Relaxed structures: C2/m MnPS3(001) on Fd-3m Si(110)

4 cells of MnPS3(001) on 6 of Si(110), with [3-10] along [001]; the film is strained by +4.0% and −4.4% in the plane and +0.2% along its normal. The learned potential PET-MAD placed the film on the substrate, for up to three pairs of terminations. DFT then relaxed up to 6 Å on each side of the interface, with the rest of the substrate held and the rest of the film rigid, and the same atoms of each slab alone.

The interface (12 H, 24 Mn, 24 P, 72 S and 144 Si atoms), relaxed in r2SCAN+rVV10:
276
Lattice="0 10.862 0 -11.5209 0 0 0 0 56" pbc="T T F"
H -11.513 2.223 7.075
H -7.673 2.223 7.075
H -3.832 2.223 7.075
H -9.589 4.58 7.075
H -5.749 4.58 7.075
H -1.909 4.58 7.075
H -11.513 7.654 7.075
H -7.673 7.654 7.075
H -3.832 7.654 7.075
H -9.589 10.011 7.075
H -5.749 10.011 7.075
H -1.909 10.011 7.075
Si -9.593 0.02 8.29
Si -5.753 0.02 8.29
Si -1.913 0.02 8.29
Si -11.513 1.355 8.291
Si -7.672 1.355 8.291
Si -3.832 1.355 8.291
Si -9.593 5.451 8.29
Si -5.753 5.451 8.29
Si -1.913 5.451 8.29
Si -11.513 6.786 8.291
Si -7.672 6.786 8.291
Si -3.832 6.786 8.291
Si -11.515 2.723 10.191
Si -7.675 2.723 10.191
Si -3.834 2.723 10.191
Si -9.594 4.077 10.189
Si -5.754 4.077 10.189
Si -1.914 4.077 10.189
Si -11.515 8.154 10.191
Si -7.675 8.154 10.191
Si -3.834 8.154 10.191
Si -9.594 9.508 10.189
Si -5.754 9.508 10.189
Si -1.914 9.508 10.189
Si -9.599 0.004 12.105
Si -5.758 0.004 12.105
Si -1.918 0.004 12.105
Si -11.517 1.359 12.103
Si -7.677 1.359 12.103
Si -3.836 1.359 12.103
Si -9.599 5.435 12.105
Si -5.758 5.435 12.105
Si -1.918 5.435 12.105
Si -11.517 6.79 12.103
Si -7.677 6.79 12.103
Si -3.836 6.79 12.103
Si -7.681 2.716 14.018
Si -3.84 2.716 14.018
Si 0 2.716 14.018
Si -9.601 4.073 14.018
Si -5.76 4.073 14.018
Si -1.92 4.073 14.018
Si -7.681 8.146 14.018
Si -3.84 8.146 14.018
Si 0 8.146 14.018
Si -9.601 9.504 14.018
Si -5.76 9.504 14.018
Si -1.92 9.504 14.018
Si -9.601 0 15.938
Si -5.76 0 15.938
Si -1.92 0 15.938
Si -7.681 1.358 15.938
Si -3.84 1.358 15.938
Si 0 1.358 15.938
Si -9.601 5.431 15.938
Si -5.76 5.431 15.938
Si -1.92 5.431 15.938
Si -7.681 6.789 15.938
Si -3.84 6.789 15.938
Si 0 6.789 15.938
Si -7.681 2.716 17.858
Si -3.84 2.716 17.858
Si 0 2.716 17.858
Si -9.601 4.073 17.858
Si -5.76 4.073 17.858
Si -1.92 4.073 17.858
Si -7.681 8.146 17.858
Si -3.84 8.146 17.858
Si 0 8.146 17.858
Si -9.601 9.504 17.858
Si -5.76 9.504 17.858
Si -1.92 9.504 17.858
Si -9.601 0 19.778
Si -5.76 0 19.778
Si -1.92 0 19.778
Si -7.681 1.358 19.778
Si -3.84 1.358 19.778
Si 0 1.358 19.778
Si -9.601 5.431 19.778
Si -5.76 5.431 19.778
Si -1.92 5.431 19.778
Si -7.681 6.789 19.778
Si -3.84 6.789 19.778
Si 0 6.789 19.778
Si -7.681 2.716 21.698
Si -3.84 2.716 21.698
Si 0 2.716 21.698
Si -9.601 4.073 21.698
Si -5.76 4.073 21.698
Si -1.92 4.073 21.698
Si -7.681 8.146 21.698
Si -3.84 8.146 21.698
Si 0 8.146 21.698
Si -9.601 9.504 21.698
Si -5.76 9.504 21.698
Si -1.92 9.504 21.698
Si -9.601 0 23.619
Si -5.76 0 23.619
Si -1.92 0 23.619
Si -7.681 1.358 23.619
Si -3.84 1.358 23.619
Si 0 1.358 23.619
Si -9.601 5.431 23.619
Si -5.76 5.431 23.619
Si -1.92 5.431 23.619
Si -7.681 6.789 23.619
Si -3.84 6.789 23.619
Si 0 6.789 23.619
Si -11.513 2.716 25.536
Si -7.688 2.717 25.538
Si -3.841 2.726 25.534
Si -9.602 4.072 25.534
Si -5.764 4.075 25.534
Si -1.916 4.073 25.538
Si -3.841 8.159 25.545
Si -9.604 9.482 25.533
Si -7.68 8.127 25.556
Si -0.003 8.121 25.56
Si -5.767 9.515 25.555
Si -1.914 9.514 25.557
Si -5.749 5.478 27.429
Si -1.928 5.474 27.439
Si -5.756 0.086 27.476
Si -1.925 0.092 27.472
Si -11.483 1.366 27.483
Si -7.72 1.359 27.484
Si -3.841 1.46 27.506
Si -9.595 5.353 27.488
Si -11.493 6.78 27.503
Si -7.704 6.782 27.492
Si -3.838 6.824 27.475
Si -9.604 10.836 27.484
Si -1.873 9.107 28.843
Si -9.607 9.023 28.929
Si -5.808 9.103 28.854
Si -11.38 3.096 29.044
Si -7.821 3.108 29.025
Si -5.642 3.778 29.001
Si -2.034 3.773 29.01
Si -3.838 8.062 29.464
Si -7.677 7.902 29.591
Si -0.013 7.906 29.6
Si -3.84 2.448 29.682
Si -9.595 4.468 29.717
S -9.727 0.012 32.65
S -3.966 0.016 32.682
S -1.087 1.742 32.658
S -6.839 1.754 32.656
S -9.727 3.465 32.717
S -6.84 5.449 32.67
S -1.092 5.451 32.663
S -9.73 7.183 32.67
S -3.985 7.158 32.735
S -6.831 8.93 32.723
S -1.114 8.922 32.714
S -3.971 3.515 32.754
P -10.673 1.73 33.206
P -4.903 1.749 33.201
P -7.786 7.179 33.184
P -2.035 7.171 33.218
Mn -7.771 3.58 34.305
Mn -2.007 3.583 34.312
Mn -4.916 5.343 34.349
Mn -10.665 5.35 34.293
Mn -10.655 8.993 34.295
Mn -4.893 9.007 34.332
Mn -7.784 10.765 34.3
Mn -2.032 10.769 34.315
P -10.657 1.726 35.403
P -4.896 1.745 35.402
P -7.77 7.176 35.388
P -2.006 7.171 35.417
S -5.833 0.012 35.918
S -8.711 1.727 35.912
S -2.951 1.741 35.919
S -5.842 3.467 35.939
S -0.065 3.465 35.922
S -8.711 5.439 35.902
S -2.938 5.436 35.938
S -5.836 7.172 35.94
S -0.06 7.169 35.923
S -8.713 8.904 35.918
S -2.947 8.9 35.944
S -0.074 10.854 35.919
S -10.795 1.721 39.175
S -5.035 1.721 39.175
S -7.915 3.622 39.167
S -2.154 3.622 39.167
S -10.723 5.387 39.167
S -4.962 5.387 39.167
S -7.915 7.152 39.175
S -2.154 7.152 39.175
S -10.795 9.053 39.167
S -5.035 9.053 39.167
S -7.842 10.818 39.167
S -2.082 10.818 39.167
P -8.852 5.385 39.688
P -3.091 5.385 39.688
P -5.972 10.816 39.688
P -0.211 10.816 39.688
Mn -8.847 1.764 40.787
Mn -3.086 1.764 40.787
Mn -5.974 3.579 40.787
Mn -0.214 3.579 40.787
Mn -5.967 7.195 40.787
Mn -0.206 7.195 40.787
Mn -8.854 9.01 40.787
Mn -3.094 9.01 40.787
P -8.849 5.389 41.887
P -3.089 5.389 41.887
P -5.969 10.82 41.887
P -0.209 10.82 41.887
S -6.906 1.721 42.408
S -1.146 1.721 42.408
S -9.786 3.622 42.4
S -4.026 3.622 42.4
S -6.979 5.387 42.408
S -1.218 5.387 42.408
S -9.786 7.152 42.408
S -4.026 7.152 42.408
S -6.906 9.053 42.4
S -1.146 9.053 42.4
S -9.859 10.818 42.408
S -4.098 10.818 42.408
S -8.865 1.831 45.677
S -3.104 1.831 45.677
S -5.912 3.596 45.677
S -0.151 3.596 45.677
S -8.864 5.361 45.685
S -3.104 5.361 45.685
S -5.984 7.262 45.677
S -0.224 7.262 45.677
S -8.792 9.027 45.677
S -3.032 9.027 45.677
S -5.984 10.792 45.685
S -0.224 10.792 45.685
P -9.802 3.594 46.198
P -4.041 3.594 46.198
P -6.921 9.025 46.198
P -1.161 9.025 46.198
Mn -6.924 1.788 47.297
Mn -1.163 1.788 47.297
Mn -6.916 5.404 47.297
Mn -1.156 5.404 47.297
Mn -9.804 7.219 47.297
Mn -4.043 7.219 47.297
Mn -9.797 10.835 47.297
Mn -4.036 10.835 47.297
P -9.799 3.599 48.397
P -4.038 3.599 48.397
P -6.919 9.03 48.397
P -1.158 9.03 48.397
S -10.736 1.832 48.91
S -4.976 1.832 48.91
S -7.928 3.597 48.918
S -2.168 3.597 48.918
S -10.736 5.361 48.918
S -4.976 5.361 48.918
S -7.856 7.263 48.91
S -2.095 7.263 48.91
S -10.809 9.028 48.918
S -5.048 9.028 48.918
S -7.856 10.792 48.918
S -2.095 10.792 48.918

The strained slab of C2/m MnPS3(001) alone (24 Mn, 24 P and 72 S atoms), relaxed in r2SCAN+rVV10:
120
Lattice="0 10.862 0 -11.5209 0 0 0 0 30.24" pbc="T T F"
S -9.729 0.017 6.99
S -3.969 0.018 6.99
S -6.845 1.748 6.986
S -1.085 1.747 6.985
S -9.728 3.478 6.992
S -3.967 3.479 6.992
S -6.848 5.449 6.991
S -1.087 5.449 6.991
S -9.725 7.179 6.986
S -3.965 7.179 6.986
S -6.848 8.91 6.992
S -1.088 8.91 6.992
P -10.666 1.748 7.514
P -4.905 1.748 7.514
P -7.785 7.179 7.514
P -2.025 7.179 7.514
Mn -7.777 3.575 8.611
Mn -2.017 3.575 8.61
Mn -10.663 5.349 8.611
Mn -4.903 5.349 8.611
Mn -10.659 9.006 8.61
Mn -4.898 9.006 8.61
Mn -7.784 10.78 8.611
Mn -2.023 10.78 8.61
P -10.652 1.749 9.713
P -4.892 1.749 9.714
P -7.773 7.181 9.714
P -2.012 7.181 9.714
S -5.832 0.014 10.225
S -0.071 0.013 10.225
S -8.71 1.747 10.237
S -2.95 1.747 10.237
S -5.831 3.48 10.235
S -0.07 3.48 10.235
S -8.711 5.445 10.226
S -2.95 5.445 10.226
S -5.831 7.178 10.237
S -0.07 7.178 10.237
S -8.712 8.911 10.235
S -2.952 8.911 10.235
S -10.678 1.722 13.508
S -4.917 1.722 13.508
S -7.798 3.623 13.5
S -2.037 3.623 13.5
S -10.605 5.388 13.5
S -4.845 5.388 13.5
S -7.798 7.153 13.508
S -2.037 7.153 13.508
S -10.678 9.054 13.5
S -4.917 9.054 13.5
S -7.725 10.819 13.5
S -1.965 10.819 13.5
P -8.735 5.386 14.021
P -2.974 5.386 14.021
P -5.854 10.816 14.021
P -0.094 10.816 14.021
Mn -8.73 1.765 15.12
Mn -2.969 1.765 15.12
Mn -5.857 3.58 15.12
Mn -0.096 3.58 15.12
Mn -5.849 7.196 15.12
Mn -0.089 7.196 15.12
Mn -8.737 9.011 15.12
Mn -2.977 9.011 15.12
P -8.732 5.39 16.219
P -2.972 5.39 16.219
P -5.852 10.821 16.219
P -0.091 10.821 16.219
S -6.789 1.722 16.74
S -1.028 1.722 16.74
S -9.669 3.623 16.732
S -3.909 3.623 16.732
S -6.861 5.388 16.74
S -1.101 5.388 16.74
S -9.669 7.153 16.74
S -3.909 7.153 16.74
S -6.789 9.054 16.732
S -1.028 9.054 16.732
S -9.742 10.819 16.74
S -3.981 10.819 16.74
S -8.747 1.832 20.01
S -2.987 1.832 20.01
S -5.795 3.597 20.01
S -0.034 3.597 20.01
S -8.747 5.362 20.018
S -2.987 5.362 20.018
S -5.867 7.263 20.01
S -0.107 7.263 20.01
S -8.675 9.028 20.01
S -2.914 9.028 20.01
S -5.867 10.793 20.018
S -0.107 10.793 20.018
P -9.684 3.595 20.531
P -3.924 3.595 20.531
P -6.804 9.026 20.531
P -1.044 9.026 20.531
Mn -6.806 1.789 21.63
Mn -1.046 1.789 21.63
Mn -6.799 5.405 21.63
Mn -1.039 5.405 21.63
Mn -9.687 7.22 21.63
Mn -3.926 7.22 21.63
Mn -9.679 10.836 21.63
Mn -3.919 10.836 21.63
P -9.682 3.6 22.73
P -3.921 3.6 22.73
P -6.802 9.031 22.73
P -1.041 9.031 22.73
S -10.619 1.832 23.242
S -4.859 1.832 23.242
S -7.739 7.263 23.242
S -1.978 7.263 23.242
S -7.811 3.598 23.25
S -2.051 3.598 23.25
S -10.619 5.362 23.25
S -4.858 5.362 23.25
S -10.691 9.028 23.25
S -4.931 9.028 23.25
S -7.739 10.793 23.25
S -1.978 10.793 23.25
